Relaxed structures: Pbca HfO2(001) on R-3c Al2O3(01-12)

1 cell of HfO2(001) on 2 of Al2O3(01-12), with [100] along [01-1-1]; the film is strained by +1.5% and −4.7% in the plane and +1.6% along its normal. The learned potential PET-MAD placed the film on the substrate, for up to three pairs of terminations. DFT then relaxed up to 6 Å on each side of the interface, with the rest of the substrate held and the rest of the film rigid, and the same atoms of each slab alone.

The interface (40 Al, 28 Hf and 116 O atoms), relaxed in r2SCAN+rVV10:
184
Lattice="0 5.1145 0 -9.4981 0 0 0 0 50.4" pbc="T T F"
O -6.357 1.017 7.688
O -1.608 1.017 7.688
O -5.515 3.575 7.69
O -0.766 3.575 7.69
Al -4.884 0.123 8.097
Al -0.135 0.123 8.097
Al -6.988 2.68 8.097
Al -2.239 2.68 8.097
O -8.568 1.597 8.603
O -3.819 1.597 8.603
O -8.053 4.154 8.603
O -3.304 4.154 8.603
Al -7.141 0.474 9.378
Al -2.392 0.474 9.378
Al -9.48 3.032 9.379
Al -4.731 3.032 9.379
O -6.388 2.291 9.827
O -1.639 2.291 9.827
O -5.484 4.849 9.828
O -0.735 4.849 9.828
O -7.86 0.562 11.104
O -3.111 0.562 11.104
O -8.762 3.118 11.104
O -4.013 3.118 11.104
Al -7.122 2.348 11.49
Al -2.373 2.348 11.49
Al -4.75 4.905 11.491
Al -0.001 4.905 11.491
O -5.669 1.233 12.198
O -0.92 1.233 12.198
O -6.203 3.791 12.198
O -1.454 3.791 12.198
Al -7.124 0.119 12.906
Al -2.375 0.119 12.906
Al -4.749 2.676 12.906
Al 0 2.676 12.906
O -7.851 1.909 13.261
O -3.102 1.909 13.261
O -8.771 4.466 13.261
O -4.022 4.466 13.261
O -6.396 0.206 14.606
O -1.647 0.206 14.606
O -5.476 2.763 14.606
O -0.727 2.763 14.606
Al -7.124 1.996 14.961
Al -2.375 1.996 14.961
Al -4.749 4.553 14.961
Al 0 4.553 14.961
O -8.578 0.881 15.669
O -3.829 0.881 15.669
O -8.044 3.438 15.669
O -3.295 3.438 15.669
Al -4.749 2.323 16.378
Al 0 2.323 16.378
Al -7.124 4.881 16.378
Al -2.375 4.881 16.378
O -6.396 1.556 16.733
O -1.647 1.556 16.733
O -5.476 4.114 16.733
O -0.727 4.114 16.733
O -8.771 2.411 18.078
O -4.022 2.411 18.078
O -7.851 4.968 18.078
O -3.102 4.968 18.078
Al -7.124 1.643 18.433
Al -2.375 1.643 18.433
Al -4.749 4.201 18.433
Al 0 4.201 18.433
O -5.671 0.526 19.15
O -0.918 0.532 19.148
O -6.205 3.085 19.148
O -1.453 3.086 19.148
Al -4.75 1.968 19.853
Al -0.004 1.979 19.863
Al -7.119 4.532 19.863
Al -2.375 4.527 19.853
O -7.852 1.206 20.211
O -3.104 1.196 20.198
O -4.02 3.748 20.199
O -8.771 3.769 20.211
O -5.489 2.058 21.57
O -0.749 2.077 21.573
O -6.376 4.617 21.577
O -1.636 4.625 21.563
Al -7.152 1.324 21.923
Al -2.397 1.262 21.906
Al -4.726 3.808 21.908
Al -9.474 3.899 21.922
O -3.815 0.121 22.567
O -8.586 0.232 22.614
O -3.311 2.684 22.591
O -8.035 2.785 22.6
Al -4.773 1.556 23.335
Al -0.052 1.681 23.3
Al -2.361 4.141 23.341
Al -7.072 4.207 23.312
O -6.456 0.909 23.707
O -0.673 3.506 23.705
O -1.71 0.886 23.754
O -5.411 3.404 23.781
O -4.224 0.836 24.931
O -8.963 1.774 24.973
O -2.838 3.47 24.985
O -7.628 4.253 25.008
Hf -7.269 1.098 25.743
Hf -2.498 1.445 25.714
Hf -9.428 3.741 25.792
Hf -4.678 3.913 25.776
O -1.059 0.269 26.432
O -5.824 2.28 26.414
O -3.46 0.07 27.105
O -8.23 2.54 27.124
O -3.627 2.662 27.154
O -8.353 5.061 27.178
O -1.196 2.861 27.321
O -5.919 4.798 27.32
Hf -4.823 1.319 28.117
Hf -0.077 1.261 28.136
Hf -7.371 3.8 28.541
Hf -2.63 3.898 28.532
O -6.5 1.911 29.043
O -1.748 0.651 29.055
O -3.965 2.603 29.599
O -8.716 5.086 29.608
O -4.033 0.029 29.723
O -8.776 2.546 29.732
O -1.76 3.277 30.353
O -6.515 4.402 30.358
Hf -7.392 1.245 30.794
Hf -2.644 1.334 30.793
Hf -4.791 3.8 31.193
Hf -0.042 3.894 31.192
O -0.92 0.733 31.631
O -5.671 1.855 31.631
O -8.203 2.585 32.235
O -3.456 5.113 32.235
O -8.203 0.028 32.399
O -3.456 2.557 32.399
O -0.918 3.291 33.004
O -5.671 4.413 33.004
Hf -4.789 1.242 33.441
Hf -0.041 1.337 33.442
Hf -7.393 3.801 33.839
Hf -2.643 3.89 33.84
O -1.761 0.723 34.28
O -6.515 1.844 34.275
O -3.977 2.576 34.884
O -8.728 5.109 34.882
O -3.976 0.019 35.044
O -8.726 2.551 35.046
O -1.76 3.277 35.648
O -6.515 4.402 35.653
Hf -7.392 1.245 36.089
Hf -2.644 1.334 36.087
Hf -4.791 3.8 36.488
Hf -0.042 3.894 36.487
O -0.92 0.733 36.926
O -5.671 1.855 36.925
O -8.178 2.617 37.529
O -3.426 5.08 37.529
O -8.209 0.049 37.697
O -3.459 2.533 37.697
O -0.932 3.246 38.301
O -5.68 4.454 38.3
Hf -4.779 1.25 38.747
Hf -0.031 1.333 38.747
Hf -2.65 3.817 39.149
Hf -7.399 3.883 39.15
O -1.678 0.554 39.65
O -6.429 2.029 39.647
O -8.655 0.072 40.225
O -3.907 2.513 40.223
O -8.713 2.613 40.196
O -3.964 5.086 40.196
O -1.8 3.06 41.178
O -6.549 4.637 41.173
Hf -2.558 1.053 41.471
Hf -7.308 1.53 41.47
Hf -4.812 3.829 41.671
Hf -0.064 3.868 41.672
O -0.913 0.422 42.341
O -5.662 2.159 42.342
O -8.434 2.661 42.706
O -3.691 5.041 42.708

The strained slab of Pbca HfO2(001) alone (28 Hf and 56 O atoms), relaxed in r2SCAN+rVV10:
84
Lattice="0 5.1145 0 -9.4981 0 0 0 0 32" pbc="T T F"
O -3.761 0.119 6.94
O -8.509 2.451 6.939
O -1.784 2.991 7.323
O -6.534 4.693 7.324
Hf -7.369 1.262 7.971
Hf -2.62 1.308 7.971
Hf -0.124 3.604 8.171
Hf -4.873 4.081 8.171
O -0.887 0.502 8.483
O -5.636 2.068 8.483
O -3.47 0.059 9.447
O -8.219 2.512 9.447
O -3.526 2.628 9.424
O -8.275 5.057 9.424
O -1.008 3.108 9.998
O -5.756 4.575 9.999
Hf -0.039 1.249 10.495
Hf -4.788 1.322 10.494
Hf -7.408 3.802 10.893
Hf -2.659 3.882 10.893
O -1.76 0.686 11.343
O -6.51 1.88 11.341
O -3.985 2.604 11.947
O -8.734 5.083 11.947
O -4.016 0.055 12.112
O -8.764 2.517 12.112
O -1.767 3.275 12.712
O -6.523 4.399 12.717
Hf -7.399 1.242 13.153
Hf -2.651 1.331 13.152
Hf -4.798 3.798 13.552
Hf -0.049 3.891 13.551
O -0.927 0.73 13.99
O -5.679 1.853 13.99
O -8.21 2.583 14.594
O -3.463 5.111 14.594
O -8.21 0.026 14.758
O -3.463 2.554 14.758
O -0.925 3.288 15.363
O -5.679 4.411 15.363
Hf -4.796 1.24 15.8
Hf -0.048 1.334 15.801
Hf -7.4 3.799 16.198
Hf -2.651 3.888 16.199
O -1.768 0.72 16.639
O -6.522 1.842 16.634
O -3.984 2.574 17.243
O -8.736 5.106 17.241
O -3.984 0.016 17.403
O -8.734 2.549 17.406
O -1.767 3.275 18.007
O -6.523 4.399 18.012
Hf -7.399 1.242 18.448
Hf -2.651 1.331 18.447
Hf -4.798 3.798 18.847
Hf -0.049 3.891 18.846
O -0.927 0.73 19.285
O -5.679 1.853 19.285
O -8.185 2.615 19.889
O -3.433 5.077 19.888
O -8.216 0.046 20.056
O -3.466 2.531 20.056
O -0.939 3.244 20.66
O -5.687 4.452 20.659
Hf -4.787 1.248 21.107
Hf -0.038 1.331 21.106
Hf -2.658 3.814 21.508
Hf -7.406 3.88 21.509
O -1.686 0.552 22.009
O -6.436 2.027 22.006
O -8.663 0.07 22.584
O -3.915 2.511 22.582
O -8.72 2.611 22.555
O -3.971 5.084 22.555
O -1.808 3.057 23.537
O -6.556 4.635 23.532
Hf -2.565 1.051 23.83
Hf -7.315 1.527 23.829
Hf -4.819 3.826 24.03
Hf -0.071 3.866 24.031
O -0.92 0.42 24.7
O -5.669 2.157 24.701
O -8.441 2.659 25.065
O -3.698 5.039 25.067
